Relaxed surfaces of HfSnCu2 (Fm-3m)

Miller indices refer to the conventional cell with roughly a = 6.4 Å. A slab's termination, or an adsorbate's site, needn't be the most stable one. Unless it was free, the lattice is the bulk crystal's, which may come from another functional.

A (111) slab (16 Cu, 8 Hf and 8 Sn atoms), relaxed in r2SCAN with the first 14 atoms held:
32
Lattice="4.5067 0 0 0 7.8058 0 0 0 29.7187" pbc="T T F"
Cu 0 0 12.1
Cu 2.253 3.903 12.1
Hf 0 2.602 13.02
Hf 2.253 6.505 13.02
Cu 2.253 1.301 13.939
Cu 0 5.204 13.939
Sn 0 0 14.859
Sn 2.253 3.903 14.859
Cu 0 2.602 15.779
Cu 2.253 6.505 15.779
Hf 2.253 1.301 16.699
Hf 0 5.204 16.699
Cu 0 0 17.619
Cu 2.253 3.903 17.619
Sn 0 2.617 7.714
Cu 2.253 1.284 8.393
Cu 2.253 6.533 8.437
Cu 0 5.243 8.486
Hf 2.253 3.99 9.316
Hf 0 7.776 9.326
Cu 0 2.657 10.381
Sn 2.253 1.247 11.127
Sn 0 5.266 11.175
Sn 2.253 6.443 18.544
Sn 0 2.656 18.591
Cu 2.253 1.245 19.338
Hf 2.253 3.933 20.393
Hf 0 7.719 20.402
Cu 2.253 6.466 21.233
Cu 0 2.619 21.326
Cu 0 5.176 21.282
Sn 2.253 1.286 22.004

A (111) slab (8 Cu, 4 Hf and 4 Sn atoms), relaxed in r2SCAN with the first 6 atoms held:
16
Lattice="4.5067 0 0 -2.2533 3.9029 0 0 0 28.7988" pbc="T T F"
Cu 0 0 12.1
Hf 0 2.602 13.02
Cu 2.253 1.301 13.939
Sn 0 0 14.859
Cu 0 2.602 15.779
Hf 2.253 1.301 16.699
Sn 0 2.602 7.616
Cu 2.253 1.301 8.139
Hf 0 0 9.242
Cu 0 2.602 10.341
Sn 2.253 1.301 11.126
Cu 0 0 17.644
Sn 0 2.602 18.545
Hf 0 0 20.371
Cu 0 2.602 21.156
Cu 2.253 1.301 21.254

A (110) slab (14 Cu, 7 Hf and 7 Sn atoms), relaxed in r2SCAN:
28
Lattice="4.5067 0 0 0 6.3734 0 0 0 28.52" pbc="T T F"
Sn 0 3.187 7.273
Cu 2.253 1.46 7.377
Cu 2.253 4.913 7.377
Hf 0 0 7.727
Hf 2.253 3.187 9.615
Sn 2.253 0 9.791
Cu 0 1.707 9.812
Cu 0 4.666 9.812
Hf 0 0 12.027
Cu 2.253 1.643 11.963
Sn 0 3.187 12.021
Cu 2.253 4.73 11.963
Sn 2.253 0 14.26
Cu 0 1.619 14.26
Hf 2.253 3.187 14.26
Cu 0 4.754 14.26
Hf 0 0 16.493
Sn 0 3.187 16.499
Cu 2.253 1.643 16.557
Cu 2.253 4.73 16.557
Sn 2.253 0 18.729
Cu 0 1.707 18.708
Cu 0 4.666 18.708
Hf 2.253 3.187 18.905
Hf 0 0 20.793
Cu 2.253 1.46 21.143
Cu 2.253 4.913 21.143
Sn 0 3.187 21.247

A (331) slab (28 Cu, 14 Hf and 14 Sn atoms), relaxed in r2SCAN:
56
Lattice="4.5067 0 0 0 19.6441 0 0 0 25.2351" pbc="T T F"
Sn 0 2.923 7.65
Cu 2.253 1.475 8.063
Cu 0 11.24 8.083
Cu 2.253 12.593 8.276
Cu 0 8.473 8.368
Hf 0 0.008 8.605
Hf 2.253 9.943 8.623
Cu 2.253 18.178 8.562
Sn 2.253 6.917 8.695
Cu 0 5.38 8.764
Sn 0 16.546 8.819
Cu 2.253 15.006 9.09
Hf 0 13.458 9.517
Hf 2.253 3.959 9.573
Cu 0 2.197 10.22
Sn 2.253 0.505 10.579
Sn 0 10.391 10.594
Hf 0 7.213 10.944
Cu 2.253 8.704 11.006
Cu 0 18.456 11.026
Hf 2.253 17.01 11.139
Cu 2.253 5.907 11.629
Cu 0 15.471 11.565
Sn 0 4.292 11.747
Sn 2.253 13.906 11.666
Cu 2.253 2.705 12.128
Cu 0 12.552 12.186
Hf 0 1.034 12.618
Hf 2.253 10.856 12.618
Cu 0 9.16 13.049
Cu 2.253 19.007 13.107
Sn 0 17.42 13.488
Sn 2.253 7.806 13.569
Cu 2.253 15.805 13.606
Cu 0 6.241 13.67
Hf 2.253 4.702 14.096
Cu 0 3.255 14.209
Cu 2.253 13.008 14.229
Hf 0 14.499 14.291
Sn 0 11.321 14.641
Sn 2.253 1.563 14.656
Cu 0 19.514 15.015
Hf 0 8.253 15.718
Hf 2.253 17.753 15.662
Cu 2.253 6.706 16.145
Sn 0 5.166 16.416
Sn 2.253 14.795 16.54
Cu 0 16.332 16.472
Hf 0 2.06 16.63
Hf 2.253 11.768 16.612
Cu 2.253 3.534 16.673
Cu 0 13.239 16.867
Cu 2.253 9.119 16.959
Cu 2.253 0.593 17.172
Cu 0 10.472 17.152
Sn 0 18.789 17.585

A (311) slab (28 Cu, 14 Hf and 14 Sn atoms), relaxed in r2SCAN with the first 22 atoms held:
56
Lattice="7.8058 0 0 2.6019 8.6296 0 0 0 28.4515" pbc="T T F"
Hf 0 0 11.824
Hf 1.301 4.315 11.824
Cu 5.204 0.785 12.304
Cu 6.505 5.099 12.304
Sn 2.602 1.569 12.785
Sn 3.903 5.884 12.785
Cu 7.806 2.354 13.265
Cu 9.107 6.668 13.265
Hf 5.204 3.138 13.745
Hf 6.505 7.453 13.745
Cu 2.602 3.923 14.226
Cu 3.903 8.237 14.226
Sn 6.505 0.392 14.706
Sn 7.806 4.707 14.706
Cu 3.903 1.177 15.187
Cu 5.204 5.492 15.187
Hf 1.301 1.961 15.667
Hf 2.602 6.276 15.667
Cu 6.505 2.746 16.147
Cu 7.806 7.061 16.147
Sn 3.903 3.53 16.628
Sn 5.204 7.845 16.628
Cu 6.613 5.163 7.327
Cu 4.341 6.21 7.938
Cu 5.364 2.923 8.334
Cu 6.44 7.605 8.426
Hf 7.996 3.131 8.48
Hf 8.836 6.209 8.497
Cu 6.104 0.492 8.738
Sn 3.644 8.577 8.721
Sn 2.992 3.999 8.786
Hf 5.976 5.228 9.719
Hf 3.805 1.266 9.89
Cu 3.13 6.264 10.299
Cu 1.32 1.946 10.536
Sn 6.508 2.624 10.922
Sn 7.827 7.162 10.955
Cu 5.135 7.706 11.099
Cu 4.025 3.695 11.306
Cu 9.072 4.394 17.106
Cu 10.32 8.592 17.111
Hf 6.486 5.163 17.624
Hf 5.121 0.747 17.667
Cu 2.564 1.582 18.011
Cu 3.873 5.883 17.973
Sn 7.787 2.359 18.443
Sn 9.169 6.658 18.839
Hf 2.75 3.931 19.408
Hf 4.061 8.126 19.412
Cu 5.464 3.023 19.459
Cu 6.752 7.403 19.473
Cu 6.717 0.503 19.923
Cu 7.864 4.522 19.904
Sn 5.168 5.477 20.403
Sn 3.811 1.219 20.474
Cu 1.251 1.954 20.59
